Relaxed structures: I4/mmm In(101) on Fm-3m NiSi2(111)

4 cells of In(101) on 3 of NiSi2(111), with [1-1-1] along [1-21]; the film is strained by −0.5% and −1.1% in the plane and +1.5% along its normal. The learned potential PET-MAD placed the film on the substrate, for up to three pairs of terminations. DFT then relaxed up to 6 Å on each side of the interface, with the rest of the substrate held and the rest of the film rigid, and the same atoms of each slab alone.

The interface (In20Ni12Si24), relaxed in r2SCAN+rVV10:
56
Lattice="0 6.5824 0 -5.7006 -3.2912 0 0 0 38.4" pbc="T T F"
Si -1.903 -1.093 7.161
Si -3.804 2.198 7.161
Si -0.003 2.198 7.161
Ni -3.804 0.004 7.921
Ni -0.004 0.004 7.921
Ni -1.904 3.296 7.921
Si -3.804 -2.189 8.641
Si -1.903 1.102 8.641
Si -0.003 4.393 8.641
Si -3.803 0.001 10.209
Si -0.003 0.001 10.209
Si -1.903 3.292 10.209
Ni -3.803 -2.193 11.005
Ni -1.903 1.099 11.005
Ni -0.003 4.39 11.005
Si -1.902 -1.096 11.755
Si -3.802 2.196 11.755
Si -0.002 2.196 11.755
Si -5.698 1.094 13.319
Si -1.899 1.094 13.314
Si -3.799 4.385 13.319
Ni -1.899 -1.097 14.079
Ni -3.795 2.189 14.083
Ni -0.003 2.189 14.084
Si -3.8 -0.006 14.867
Si -5.697 3.283 14.868
Si -1.899 3.292 14.868
Si -1.902 -1.089 16.436
Si -3.788 2.182 16.44
Si -0.017 2.181 16.44
Ni -3.812 -0.017 17.139
Ni -5.692 3.275 17.142
Ni -1.901 3.304 17.142
Si -3.808 -2.198 17.933
Si -5.695 1.081 17.93
Si -1.901 1.096 17.92
In -5.168 2.937 20.049
In -1.917 3.964 20.007
In -4.52 -0.437 20.118
In -2.029 1.042 20.601
In -4.638 2.164 23.023
In -4.694 -1.142 23.146
In -1.807 3.845 23.118
In -1.784 0.465 23.406
In -3.675 0.49 25.885
In -0.824 2.135 25.885
In -3.675 3.781 25.885
In -0.824 5.427 25.885
In -5.585 -2.791 28.561
In -2.735 -1.145 28.561
In -5.585 0.501 28.561
In -2.735 2.146 28.561
In -4.643 -1.126 31.29
In -1.792 0.52 31.29
In -4.643 2.165 31.29
In -1.792 3.811 31.29

The strained slab of I4/mmm In(101) alone (In20), relaxed in r2SCAN+rVV10:
20
Lattice="0 6.5824 0 -5.7006 -3.2912 0 0 0 24" pbc="T T F"
In -5.582 -3.021 6.551
In -2.732 -1.376 6.551
In -5.582 0.27 6.551
In -2.732 1.916 6.551
In -4.642 -1.373 9.278
In -1.792 0.272 9.278
In -4.642 1.918 9.278
In -1.792 3.564 9.278
In -3.702 0.287 11.98
In -0.852 1.933 11.98
In -3.702 3.578 11.98
In -0.852 5.224 11.98
In -5.613 -2.993 14.656
In -2.763 -1.348 14.656
In -5.613 0.298 14.656
In -2.763 1.943 14.656
In -4.671 -1.329 17.385
In -1.82 0.317 17.385
In -4.671 1.963 17.385
In -1.82 3.608 17.385
